Relaxed structures from a DFT study of gaseous InH2Br; name: bromodihydridoindium

They can include metastable forms and fragments. An ion may have rearranged or come apart. Learned potentials proposed many of the starting structures.

The neutral form of InH2Br (1 Br, 2 H and 1 In atoms, singlet), relaxed in ωB97X-D3(BJ):
4
pbc="F F F"
In 0.083 -0.188 -0.182
H -1.153 -0.726 -1.22
H 1.732 -0.586 -0.048
Br -0.663 1.5 1.449

The cation of InH2Br (1 Br, 2 H and 1 In atoms, charge +1, doublet), relaxed in ωB97X-D3(BJ):
4
pbc="F F F"
In 0.185 -0.395 -0.394
H -1.261 -0.601 -1.194
H 1.769 -0.486 0.115
Br -0.693 1.481 1.473

The anion of InH2Br (1 Br, 2 H and 1 In atoms, charge -1, doublet), relaxed in ωB97X-D3(BJ):
4
pbc="F F F"
In 0.009 -0.602 0.132
H -1.208 -0.6 -1.164
H 1.68 -0.409 -0.444
Br -0.481 1.612 1.477
